Relaxed surfaces of Ir2Ga (P2/m)

Miller indices refer to the conventional cell with roughly a = 4.6 Å, b = 2.8 Å, c = 13.1 Å, beta = 98.6°. A slab's termination, or an adsorbate's site, needn't be the most stable one. Unless it was free, the lattice is the bulk crystal's, which may come from another functional.

A (001) slab (4 Ga and 8 Ir atoms), relaxed in r2SCAN with the first 4 atoms held:
12
Lattice="2.8169 0 0 0 4.5752 0 0 0 25.3564" pbc="T T F"
Ir 1.408 4.063 11.431
Ir 0 1.788 11.621
Ir 0 0 13.72
Ga 1.408 2.288 13.72
Ga 1.408 3.359 7.013
Ir 0 1.044 7.335
Ir 0 3.242 9.256
Ga 1.408 1.046 9.431
Ir 0 2.828 15.827
Ir 1.408 0.542 15.996
Ir 0 1.395 18.128
Ga 1.408 3.628 18.186

A (10-1) slab (12 Ga and 24 Ir atoms), relaxed in r2SCAN with the first 12 atoms held:
36
Lattice="2.8169 0 0 0 13.3488 0 0 0 26.5705" pbc="T T F"
Ir 0 3.812 11.657
Ir 1.408 1.501 12.114
Ga 1.408 5.831 12.195
Ir 0 12.506 12.195
Ir 1.408 10.162 12.277
Ir 0 7.851 12.733
Ga 1.408 3.23 13.974
Ir 0 0.891 14.339
Ir 0 5.41 14.444
Ga 1.408 12.084 14.444
Ir 0 9.929 14.548
Ga 1.408 7.59 14.914
Ir 0 4.515 7.536
Ir 1.408 2.232 7.594
Ga 1.408 6.65 7.632
Ir 0 13.266 7.849
Ir 1.408 10.952 7.866
Ir 0 8.697 8.224
Ga 1.408 4.129 9.561
Ir 0 1.827 9.785
Ir 0 6.343 10.023
Ir 0 10.803 10.043
Ga 1.408 12.989 10.015
Ga 1.408 8.466 10.392
Ir 0 2.938 16.1
Ga 1.408 4.975 16.641
Ir 1.408 0.719 16.652
Ir 0 11.71 16.654
Ir 1.408 9.409 16.832
Ir 0 7.068 17.022
Ir 0 4.492 18.695
Ir 0 0.001 18.833
Ga 1.408 2.302 18.774
Ga 1.408 11.128 18.995
Ir 0 8.868 19.056
Ga 1.408 6.656 19.288

A (112) slab (20 Ga and 40 Ir atoms), relaxed in r2SCAN:
60
Lattice="5.3729 0 0 1.1522 14.3885 0 0 0 23.6957" pbc="T T F"
Ga 2.797 10.742 7.098
Ga 4.256 0.861 7.288
Ga 4.984 8.083 7.25
Ir 5.521 10.572 7.294
Ga 1.459 5.754 7.393
Ir 2.284 8.216 7.511
Ir 4.034 12.935 7.474
Ir 1.339 12.987 7.536
Ir 5.19 3.228 7.615
Ir 1.592 0.951 7.701
Ir 2.472 3.496 7.741
Ir 4.187 5.713 7.764
Ir 4.024 9.592 9.363
Ga 1.38 9.702 9.399
Ir 3.772 2.194 9.632
Ir 0.671 7.174 9.622
Ga 3.356 7.168 9.607
Ir 2.638 11.988 9.621
Ir 5.317 11.952 9.553
Ga 3.901 14.287 9.696
Ir 1.1 2.479 9.789
Ga 5.322 4.722 9.835
Ir 1.203 14.38 9.779
Ir 2.711 4.742 10.025
Ir 2.446 8.617 11.501
Ga 5.191 8.742 11.598
Ir 3.917 10.934 11.71
Ga 1.786 6.21 11.848
Ir 4.472 6.21 11.848
Ir 1.228 11.083 11.824
Ga 2.362 13.404 11.848
Ir 5.048 13.404 11.848
Ir 2.343 1.336 11.872
Ir 5.027 1.485 11.986
Ga 3.753 3.677 12.098
Ir 1.125 3.802 12.195
Ir 0.861 7.677 13.671
Ga 3.623 7.697 13.861
Ir 2.472 9.94 13.907
Ir 3.521 12.428 13.916
Ga 6.195 12.521 14
Ir 0.933 0.431 14.074
Ir 3.627 0.467 14.142
Ir 2.901 5.245 14.073
Ga 5.588 5.251 14.089
Ir 5.172 10.225 14.064
Ga 2.192 2.717 14.297
Ir 4.92 2.827 14.332
Ir 4.757 6.706 15.932
Ir 1.1 8.923 15.955
Ir 1.979 11.468 15.994
Ir 3.754 9.191 16.08
Ir 1.287 4.203 16.185
Ir 3.384 13.821 16.16
Ir 6.062 13.872 16.221
Ga 2.112 6.665 16.303
Ir 3.423 1.847 16.401
Ga 3.961 4.336 16.445
Ga 4.688 11.558 16.408
Ga 0.774 1.677 16.598

A (110) slab (20 Ga and 40 Ir atoms), relaxed in r2SCAN:
60
Lattice="5.3729 0 0 -1.8016 13.167 0 0 0 26.5837" pbc="T T F"
Ga -0.038 4.373 7.172
Ir 2.742 4.469 7.459
Ir 3.767 2.072 7.992
Ir 1.096 2.327 8.023
Ga 2.009 6.676 8.353
Ga 0.79 13.027 8.36
Ir -0.655 6.454 8.546
Ir 3.508 13.15 8.694
Ir -0.453 10.916 9.28
Ir 2.208 10.92 9.33
Ga 3.668 8.695 9.381
Ga 3.928 4.302 9.655
Ir 1.275 4.362 9.695
Ir 0.942 8.571 9.703
Ir 2.393 1.944 10.26
Ir 5.079 2.13 10.262
Ga 0.392 6.387 10.883
Ir 3.044 6.362 10.906
Ga -0.573 12.943 10.927
Ir 2.068 12.979 10.984
Ir 0.827 10.595 11.571
Ir 3.53 10.75 11.603
Ga 2.355 4.06 12.022
Ir -0.267 4.196 12.072
Ir -0.606 8.356 12.098
Ga 2.191 8.487 12.094
Ir 0.933 1.794 12.607
Ir 3.629 1.955 12.667
Ir 1.518 6.179 13.292
Ga 4.205 6.179 13.292
Ir 0.617 12.763 13.292
Ga 3.304 12.763 13.292
Ir -0.593 10.404 13.916
Ir 2.104 10.564 13.977
Ga 0.845 3.872 14.49
Ir 3.642 4.002 14.486
Ir 3.304 8.163 14.512
Ga 0.681 8.299 14.562
Ir 4.88 1.609 14.981
Ir 2.209 1.763 15.013
Ir -0.833 12.547 15.599
Ir -0.007 5.997 15.677
Ga 2.644 5.972 15.701
Ga 1.808 12.583 15.657
Ir 3.33 10.228 16.322
Ir 0.644 10.415 16.324
Ir 2.095 3.788 16.881
Ir 1.762 7.997 16.889
Ga -0.891 8.057 16.929
Ga 4.742 3.664 17.203
Ir 0.828 1.438 17.254
Ir 3.489 1.442 17.304
Ir 3.1 12.375 17.89
Ir 3.692 5.904 18.038
Ga 1.028 5.683 18.231
Ga 0.445 12.498 18.223
Ir 1.94 10.032 18.56
Ir -0.731 10.287 18.592
Ir 0.295 7.89 19.124
Ga 3.075 7.986 19.412
